Relaxed point defects in HgCdTe2 (R3m)

Each is one defect in a periodic cell, named by the atoms that it adds and removes. Nearby atoms may have rearranged, and its site needn't be the most stable one. Unless it was free, the lattice is the bulk crystal's, which may come from another functional.

One interstitial H atom (Cd12HHg12Te24, charge +1), loosely relaxed in r2SCAN+rVV10:
49
Lattice="-9.2292 2.6643 -7.5193 -2.3073 -9.3249 -7.5193 -11.5366 1.3321 7.5193" pbc="T T T"
H -11.538 -6.757 -13.479
Te -11.527 -6.709 -11.792
Cd -11.539 -3.879 -11.224
Te -4.677 -7.971 -8.449
Te -16.164 -4.022 -8.44
Te -11.55 -4.02 -8.414
Te -6.946 -4.019 -8.448
Te -9.226 -0.121 -8.448
Hg -18.44 -5.424 -7.519
Hg -13.879 -5.351 -7.503
Hg -9.25 -5.359 -7.511
Hg -16.198 -1.379 -7.492
Hg -11.617 -1.351 -7.499
Te -13.834 -5.363 -4.67
Te -18.453 -5.332 -4.692
Te -9.206 -5.344 -4.684
Te -4.625 -5.349 -4.692
Te -20.745 -1.376 -4.707
Te -11.522 -1.379 -4.677
Te -6.915 -1.383 -4.682
Te -16.146 -1.349 -4.673
Te -13.835 2.657 -4.657
Cd -16.164 -6.669 -3.776
Cd -11.508 -6.67 -3.787
Cd -13.85 -2.7 -3.792
Cd -4.605 -2.697 -3.765
Cd -16.152 1.312 -3.778
Cd -6.923 -6.672 -3.738
Cd -18.444 -2.68 -3.747
Cd -9.224 -2.701 -3.737
Cd -11.679 1.207 -3.651
Cd -6.769 1.21 -3.672
Te -13.864 -2.658 -0.959
Te -11.463 -6.644 -0.943
Te -9.239 -2.689 -0.921
Te -4.656 -2.709 -0.939
Te -16.117 1.28 -0.946
Te -11.534 1.295 -0.854
Te -6.895 1.291 -0.867
Hg -16.155 -3.959 -0.003
Hg -11.592 -3.964 -0.015
Hg -4.609 -0.1 0.045
Hg -18.396 -0.033 0.011
Hg -9.217 -0.045 0.028
Hg -13.844 -0.039 0.078
Te -13.825 -0.026 2.891
Te -9.226 -0.018 2.859
Cd -11.517 -1.395 3.744
Hg -11.528 1.299 6.759

Sb in place of one Te atom (Cd12Hg12SbTe23, charge +1), loosely relaxed in r2SCAN+rVV10:
48
Lattice="-9.2292 2.6643 -7.5193 -2.3073 -9.3249 -7.5193 -11.5366 1.3321 7.5193" pbc="T T T"
Te -11.508 -6.64 -12.273
Cd -11.52 -3.981 -11.383
Te -4.583 -8.138 -8.452
Te -11.604 -4.052 -8.542
Te -16.276 -4.048 -8.454
Te -6.878 -3.979 -8.531
Te -9.331 -0.16 -8.252
Hg -9.24 -5.264 -7.734
Hg -18.696 -5.416 -7.575
Hg -13.938 -5.322 -7.633
Hg -4.826 -5.554 -7.466
Hg -15.981 -1.485 -7.435
Hg -11.682 -1.504 -7.396
Te -9.032 -5.183 -4.878
Te -18.437 -5.319 -4.755
Te -14.062 -5.147 -4.799
Te -4.609 -5.31 -4.677
Te -20.7 -1.297 -4.679
Te -6.853 -1.257 -4.658
Te -16.2 -1.13 -4.661
Te -13.878 2.695 -4.665
Te -11.537 -1.302 -4.588
Cd -11.539 -5.877 -4.069
Cd -18.386 -2.684 -3.832
Cd -9.163 -2.597 -3.815
Cd -4.57 -2.637 -3.805
Cd -13.928 -2.52 -3.775
Cd -11.543 1.415 -3.784
Cd -6.897 1.407 -3.754
Cd -16.201 -6.712 -3.749
Cd -6.897 -6.648 -3.729
Cd -16.179 1.478 -3.571
Sb -11.535 -7.115 -1.525
Te -13.973 -2.886 -0.965
Te -4.597 -2.719 -0.963
Te -9.096 -2.779 -0.948
Te -11.607 1.285 -0.911
Te -6.838 1.321 -0.902
Te -16.018 1.19 -0.788
Hg -9.221 -0.02 -0.592
Hg -20.574 3.942 -0.096
Hg -4.561 -0.117 0.035
Hg -18.438 -0.002 0.001
Hg -11.54 -3.554 0.076
Hg -13.783 -0.293 0.081
Te -13.72 -0.055 2.889
Te -9.27 0.452 3.59
Cd -11.484 -1.355 4.005

Sb in place of one Te atom (Cd24Hg24SbTe47, charge -1), relaxed in r2SCAN+rVV10:
96
Lattice="13.8439 7.9928 0 13.8439 -7.9928 0 -4.6146 5.3285 -15.0387" pbc="T T T"
Hg 4.633 5.151 -15.025
Te 9.234 -2.664 -12.214
Te 2.288 1.328 -12.22
Te 6.938 1.326 -12.213
Te 11.543 1.327 -12.217
Te 16.158 1.341 -12.215
Te 0.014 5.325 -12.219
Te 9.225 5.32 -12.221
Te 13.838 5.325 -12.203
Te 18.457 5.346 -12.218
Te 4.622 5.351 -12.182
Te 6.92 9.333 -12.212
Te 11.528 9.32 -12.207
Cd 4.609 0.032 -11.307
Cd 9.232 0.002 -11.29
Cd 13.854 -0.003 -11.303
Cd -2.299 3.998 -11.3
Cd 2.323 3.982 -11.292
Cd 6.916 3.982 -11.283
Cd 11.531 3.99 -11.287
Cd 16.158 4.004 -11.29
Cd 20.76 4.008 -11.297
Cd 4.616 8.008 -11.274
Cd 9.221 7.985 -11.294
Cd 13.845 7.995 -11.284
Te 11.539 -4.001 -8.47
Te 4.602 0.006 -8.476
Te 9.229 -0.005 -8.46
Te 13.859 0.005 -8.478
Te 2.307 3.994 -8.457
Te 11.534 3.993 -8.456
Te 16.154 3.999 -8.459
Te 20.764 4 -8.467
Te 9.226 7.981 -8.468
Te 13.839 7.988 -8.453
Te 18.46 0.01 -8.447
Te 6.923 3.996 -8.449
Hg 6.906 -1.325 -7.527
Hg 11.546 -1.33 -7.537
Hg 16.154 -1.336 -7.513
Hg 0.001 2.661 -7.509
Hg 4.614 2.66 -7.506
Hg 9.226 2.658 -7.502
Hg 13.846 2.662 -7.513
Hg 18.46 2.671 -7.499
Hg 23.07 2.657 -7.531
Hg 6.919 6.659 -7.503
Hg 11.534 6.659 -7.505
Hg 16.154 6.664 -7.508
Te 13.844 -5.329 -4.676
Te 6.911 -1.33 -4.709
Te 11.55 -1.329 -4.716
Te 16.155 -1.335 -4.682
Te 20.766 -1.327 -4.673
Te 4.626 2.658 -4.673
Te 9.23 2.659 -4.67
Te 13.843 2.664 -4.68
Te 18.465 2.669 -4.669
Te 23.072 2.655 -4.708
Te 11.534 6.666 -4.674
Te 16.155 6.657 -4.677
Cd 9.232 -2.662 -3.789
Cd 18.462 -2.668 -3.753
Cd 2.311 1.332 -3.753
Cd 16.154 1.331 -3.753
Cd 13.843 5.331 -3.754
Cd 13.84 -2.658 -3.743
Cd 6.927 1.314 -3.723
Cd 11.539 1.32 -3.735
Cd 20.776 1.338 -3.724
Cd 25.372 1.341 -3.732
Cd 9.229 5.327 -3.748
Cd 18.466 5.335 -3.721
Sb 9.228 -2.65 -1.044
Te 13.837 -2.695 -0.923
Te 18.461 -2.676 -0.935
Te 2.323 1.322 -0.932
Te 6.959 1.326 -0.907
Te 11.509 1.345 -0.915
Te 16.143 1.322 -0.929
Te 20.737 1.346 -0.913
Te 25.396 1.358 -0.917
Te 9.224 5.344 -0.928
Te 13.835 5.337 -0.936
Te 18.455 5.297 -0.908
Hg 7.075 -3.909 -0.051
Hg 13.835 -7.98 -0.019
Hg 16.142 -3.999 -0.02
Hg 11.383 -3.901 -0.032
Hg 4.646 -0.019 -0.031
Hg 13.816 -0.019 -0.03
Hg 18.454 -0.015 -0.007
Hg 23.069 0.036 -0.031
Hg 6.924 3.977 -0.019
Hg 11.53 3.995 -0.015
Hg 16.135 3.993 -0.01
